Relaxed structures: KLiSnN2

In KLiSnN2, one Sn atom in 6 was replaced by Ga, Sb or Bi. All runs used one cell of 30 atoms, in which the atoms and the lattice relaxed.

KLiSnN2 (P-4m2), relaxed in PBEsol (VASP):
{"group": "P-4m2", "cell": {"a": 3.697, "c": 6.218}, "sites": [["K", "1a", 0, 0, 0], ["Li", "1d", 0, 0, 0.5], ["N", "2g", 0, 0.5, 0.3383], ["Sn", "1c", 0.5, 0.5, 0.5]]}

Ga substituting for Sn in KLiSnN2 (P-4m2), 1 in 6, spin-polarized, relaxed in PBEsol (VASP):
30
Lattice="-3.673 -3.6733 -6.1965 3.673 3.6733 -6.1965 7.3436 -3.6709 0" pbc="T T T"
N 5.509 -3.667 -10.301
N 1.837 0.069 -10.244
Li 3.664 -3.667 -9.293
Li 7.386 -3.623 -9.299
Sn 1.836 -1.812 -9.316
Sn 5.524 -1.829 -9.271
Li 3.628 0.043 -9.295
Ga 1.837 1.837 -9.294
N 0.003 -1.834 -8.287
N 3.672 -1.835 -8.281
N 7.411 -1.835 -8.348
K 3.683 -3.694 -6.178
K 7.338 -3.668 -6.198
K -0.013 -3.65 -6.178
K 3.641 0.023 -6.215
K 7.375 -0.02 -6.215
N 1.835 -3.672 -4.1
N 1.834 -0.004 -4.105
N 5.508 0.001 -4.116
N 5.507 -3.74 -4.047
Li 3.716 -3.714 -3.099
Sn 5.508 -1.859 -3.119
Sn 1.82 -1.841 -3.074
Li -0.042 -0.048 -3.103
Li 3.679 -0.004 -3.097
Sn 1.837 1.837 -3.1
N -0.067 -1.836 -2.152
N 3.672 -1.836 -2.085
N 7.341 -1.837 -2.091
K 0.006 -0.003 -0.001

Sb substituting for Sn in KLiSnN2 (P-4m2), 1 in 6, relaxed in PBEsol (VASP):
30
Lattice="-3.698 -3.7336 -6.2238 3.698 3.7336 -6.2238 7.3958 -3.7334 0" pbc="T T T"
N 5.561 -3.731 -10.314
N 1.853 0.04 -10.336
Sn 1.852 -1.881 -9.353
Li 3.701 -3.736 -9.331
Sn -1.849 -1.867 -9.323
Sn 5.546 -1.871 -9.343
Li -0.001 -0.015 -9.325
Li 3.704 -0.013 -9.317
N 7.461 -1.867 -8.354
N 0.011 -1.86 -8.337
N 3.697 -1.86 -8.336
K 0.013 -3.733 -6.231
K 3.685 -3.734 -6.231
K 0.014 -0.003 -6.224
K 3.685 -0.002 -6.214
K 7.409 0.002 -6.214
K 11.08 0.004 -6.224
N 5.542 -3.773 -4.112
N 1.849 -3.734 -4.085
N 1.834 -0.003 -4.09
N 5.547 0 -4.127
Sb -1.849 -1.867 -3.164
Li 3.692 -3.72 -3.093
Li 7.397 -3.718 -3.101
Sn 1.85 -1.863 -3.119
Sn 5.544 -1.853 -3.129
Li 3.694 0.002 -3.107
N -0.065 -1.867 -2.13
N 3.698 -1.874 -2.113
N 7.385 -1.873 -2.113

Bi substituting for Sn in KLiSnN2 (P-4m2), 1 in 6, relaxed in PBEsol (VASP):
30
Lattice="-3.7295 -3.7469 -6.2335 3.7295 3.7469 -6.2335 7.4575 -3.7455 0" pbc="T T T"
N 1.861 -0.083 -10.426
N 5.592 -3.739 -10.322
Sn 1.853 -1.903 -9.371
Li 7.43 -3.77 -9.344
Li 3.733 -3.747 -9.348
Sn -1.865 -1.873 -9.342
Sn 5.561 -1.873 -9.332
Li 3.743 -0.022 -9.343
N 0 -1.873 -8.36
N 3.697 -1.868 -8.356
N 7.398 -1.87 -8.293
K 0.02 -3.764 -6.253
K 3.708 -3.729 -6.253
K 0.033 -0.011 -6.235
K 3.747 -0.023 -6.214
K 7.44 0.025 -6.214
K 11.154 0.012 -6.235
N 5.597 -3.662 -4.193
N 1.864 -3.746 -4.088
N 1.866 -0.006 -4.089
N 5.593 0.001 -4.125
Bi -1.865 -1.873 -3.161
Li 3.714 -3.724 -3.109
Sn 1.896 -1.872 -3.098
Sn 5.604 -1.842 -3.138
Li 0.028 0.025 -3.11
Li 3.725 0.002 -3.114
N 0.059 -1.876 -2.059
N 3.761 -1.877 -2.122
N 7.458 -1.873 -2.126
